Relaxed structures: I41md NbP(103) on Fdd2 Au2O3(100)

2 cells of NbP(103) on 2 of Au2O3(100), with [010] along [011]; the film is strained by +2.9% and −4.9% in the plane and +0.8% along its normal. The learned potential PET-MAD placed the film on the substrate, for up to three pairs of terminations. DFT then relaxed up to 6 Å on each side of the interface, with the rest of the substrate held and the rest of the film rigid, and the same atoms of each slab alone.

The interface (36 Au, 20 Nb, 54 O and 20 P atoms), relaxed in r2SCAN+rVV10:
130
Lattice="-1.9234 6.4309 0 -7.6936 0 0 0 0 48" pbc="T T F"
Au -7.294 2.209 6.604
Au -3.448 2.209 6.604
O -7.07 4.189 6.814
O -3.223 4.189 6.814
O -7.499 0.242 6.955
O -3.652 0.242 6.955
O -5.374 2.204 7.151
O -1.527 2.204 7.151
Au -5.733 3.916 8.278
Au -1.886 3.916 8.278
Au -4.932 0.557 8.412
Au -1.085 0.557 8.412
O -6.25 5.416 9.472
O -2.403 5.416 9.472
O -8.353 3.251 9.702
O -4.506 3.251 9.702
O -6.297 1.06 9.886
O -2.45 1.06 9.886
Au -8.697 5.862 10.934
Au -4.85 5.862 10.934
Au -5.782 2.636 11.067
Au -1.935 2.636 11.067
O -5.288 4.274 12.123
O -1.442 4.274 12.123
O -5.51 0 12.315
O -1.663 0 12.315
O -7.212 2.157 12.507
O -3.365 2.157 12.507
Au -7.715 3.803 13.549
Au -3.868 3.803 13.549
Au -6.753 0.588 13.716
Au -2.907 0.588 13.716
O -8.173 5.372 14.759
O -4.327 5.372 14.759
O -6.472 3.215 14.95
O -2.625 3.215 14.95
O -4.327 1.058 15.142
O -0.48 1.058 15.142
Au -6.753 5.843 16.185
Au -2.907 5.843 16.185
Au -7.715 2.628 16.351
Au -3.868 2.628 16.351
O -7.212 4.274 17.394
O -3.365 4.274 17.394
O -7.433 0 17.586
O -3.586 0 17.586
O -5.288 2.157 17.778
O -1.442 2.157 17.778
Au -5.792 3.803 18.82
Au -1.945 3.803 18.82
Au -4.83 0.588 18.987
Au -0.983 0.588 18.987
O -6.25 5.372 20.03
O -2.403 5.372 20.03
O -8.395 3.215 20.221
O -4.548 3.215 20.221
O -6.25 1.058 20.413
O -2.403 1.058 20.413
Au -8.677 5.843 21.456
Au -4.83 5.843 21.456
Au -5.792 2.628 21.622
Au -1.945 2.628 21.622
O -5.288 4.274 22.665
O -1.442 4.274 22.665
O -5.51 0 22.857
O -1.663 0 22.857
O -7.212 2.157 23.049
O -3.365 2.157 23.049
Au -7.714 3.834 24.049
Au -3.908 3.782 24.116
Au -6.751 0.576 24.251
Au -2.926 0.568 24.257
O -8.189 5.372 25.291
O -4.397 5.359 25.296
O -6.462 3.327 25.434
O -2.784 3.171 25.623
O -4.338 0.925 25.735
O -0.445 0.987 25.666
Au -7.755 2.645 26.735
Au -3.026 5.747 26.802
Au -4.125 2.53 26.887
Au -6.821 5.773 26.885
O -7.388 4.187 27.994
O -3.837 4.193 27.953
O -5.637 1.87 28.177
O -1.195 1.859 28.184
O -9.386 6.018 28.401
O -5.745 6.391 28.655
Nb -7.21 1.271 29.04
Au -2.013 3.348 29.422
Au -5.355 4.033 29.615
P -4.528 0.443 30.038
P -2.564 4.864 31.029
Nb -7.809 4.966 30.953
P -1.376 1.237 31.059
P -6.121 2.446 31.174
Nb -3.632 2.485 31.549
Nb -4.774 5.806 31.629
P -6.615 0.072 32.758
P -7.606 3.318 32.811
P -3.592 0.9 33.468
Nb -1.149 1.289 33.5
P -4.524 4.052 33.458
Nb -2.075 4.497 33.471
Nb -5.814 2.025 34.06
Nb -6.744 5.246 34.092
P -2.927 6.036 35.339
P -1.97 2.826 35.351
P -5.649 0.337 35.991
Nb -3.196 0.792 35.977
P -6.611 3.553 35.991
Nb -4.158 4.008 35.977
Nb -7.85 1.529 36.637
Nb -8.812 4.745 36.637
P -4.013 2.323 37.853
P -4.975 5.538 37.853
Nb -5.279 0.29 38.499
P -1.033 3.05 38.489
Nb -6.24 3.506 38.499
P -1.995 6.265 38.489
Nb -2.277 1.034 39.263
Nb -3.239 4.249 39.263
P -6.157 1.793 40.388
P -7.119 5.008 40.388
Nb -8.273 2.968 40.86
Nb -9.235 6.184 40.86
Nb -4.238 0.562 41.361
P -2.932 2.685 41.354
Nb -5.2 3.777 41.361
P -3.893 5.901 41.354

The slab of Fdd2 Au2O3(100) alone (36 Au and 54 O atoms), relaxed in r2SCAN+rVV10:
90
Lattice="-1.9234 6.4309 0 -7.6936 0 0 0 0 35.84" pbc="T T F"
Au -7.294 2.209 6.942
Au -3.448 2.209 6.942
O -7.07 4.189 7.152
O -3.223 4.189 7.152
O -7.499 0.242 7.293
O -3.652 0.242 7.293
O -5.374 2.204 7.489
O -1.527 2.204 7.489
Au -5.733 3.916 8.616
Au -1.886 3.916 8.616
Au -4.932 0.557 8.751
Au -1.085 0.557 8.751
O -6.25 5.416 9.81
O -2.403 5.416 9.81
O -8.353 3.251 10.04
O -4.506 3.251 10.04
O -6.297 1.06 10.224
O -2.45 1.06 10.224
Au -8.697 5.862 11.272
Au -4.85 5.862 11.272
Au -5.782 2.636 11.405
Au -1.935 2.636 11.405
O -5.288 4.274 12.461
O -1.442 4.274 12.461
O -5.51 0 12.653
O -1.663 0 12.653
O -7.212 2.157 12.845
O -3.365 2.157 12.845
Au -7.715 3.803 13.887
Au -3.868 3.803 13.887
Au -6.753 0.588 14.054
Au -2.907 0.588 14.054
O -8.173 5.372 15.097
O -4.327 5.372 15.097
O -6.472 3.215 15.289
O -2.625 3.215 15.289
O -4.327 1.058 15.48
O -0.48 1.058 15.48
Au -6.753 5.843 16.523
Au -2.907 5.843 16.523
Au -7.715 2.628 16.69
Au -3.868 2.628 16.69
O -7.212 4.274 17.732
O -3.365 4.274 17.732
O -7.433 0 17.924
O -3.586 0 17.924
O -5.288 2.157 18.116
O -1.442 2.157 18.116
Au -5.792 3.803 19.158
Au -1.945 3.803 19.158
Au -4.83 0.588 19.325
Au -0.983 0.588 19.325
O -6.25 5.372 20.368
O -2.403 5.372 20.368
O -8.395 3.215 20.56
O -4.548 3.215 20.56
O -6.25 1.058 20.751
O -2.403 1.058 20.751
Au -8.677 5.843 21.794
Au -4.83 5.843 21.794
Au -5.792 2.628 21.961
Au -1.945 2.628 21.961
O -5.288 4.274 23.003
O -1.442 4.274 23.003
O -5.51 0 23.195
O -1.663 0 23.195
O -7.212 2.157 23.387
O -3.365 2.157 23.387
Au -7.712 3.797 24.434
Au -3.865 3.797 24.434
Au -6.769 0.572 24.575
Au -2.922 0.572 24.575
O -8.223 5.377 25.622
O -4.376 5.377 25.622
O -6.447 3.197 25.809
O -2.6 3.197 25.809
O -4.322 1.01 26.027
O -0.475 1.01 26.027
Au -6.856 5.867 27.087
Au -3.01 5.867 27.087
Au -7.658 2.507 27.223
Au -3.812 2.507 27.223
O -7.294 4.213 28.337
O -3.447 4.213 28.337
O -9.443 6.154 28.566
O -5.596 6.154 28.566
O -5.094 2.222 28.731
O -1.247 2.222 28.731
Au -5.367 4.191 28.857
Au -1.52 4.191 28.857

The strained slab of I41md NbP(103) alone (20 Nb and 20 P atoms), relaxed in r2SCAN+rVV10:
40
Lattice="-1.9234 6.4309 0 -7.6936 0 0 0 0 25.6" pbc="T T F"
P -4.814 0.529 7.242
P -5.775 3.744 7.242
P -1.625 1.427 7.85
P -2.587 4.642 7.85
Nb -6.872 1.716 8.031
Nb -7.834 4.931 8.031
Nb -3.829 2.54 8.473
Nb -4.79 5.755 8.473
P -6.747 0.06 9.843
P -7.708 3.275 9.843
P -3.705 0.85 10.375
Nb -1.261 1.25 10.403
P -4.667 4.066 10.375
Nb -2.223 4.466 10.403
Nb -5.891 2.009 11.063
Nb -6.852 5.224 11.063
P -2.105 2.792 12.279
P -3.067 6.007 12.279
P -5.784 0.31 12.936
Nb -3.33 0.765 12.921
P -6.746 3.525 12.936
Nb -4.292 3.98 12.921
Nb -7.985 1.502 13.582
Nb -8.946 4.717 13.582
P -4.148 2.295 14.798
P -5.109 5.51 14.798
Nb -5.413 0.263 15.444
P -1.168 3.022 15.433
Nb -6.375 3.478 15.444
P -2.13 6.238 15.433
Nb -2.411 1.006 16.207
Nb -3.373 4.222 16.207
P -6.291 1.765 17.332
P -7.253 4.981 17.332
Nb -8.407 2.941 17.805
Nb -9.369 6.156 17.805
Nb -4.373 0.534 18.305
P -3.066 2.658 18.299
Nb -5.334 3.749 18.305
P -4.028 5.873 18.299
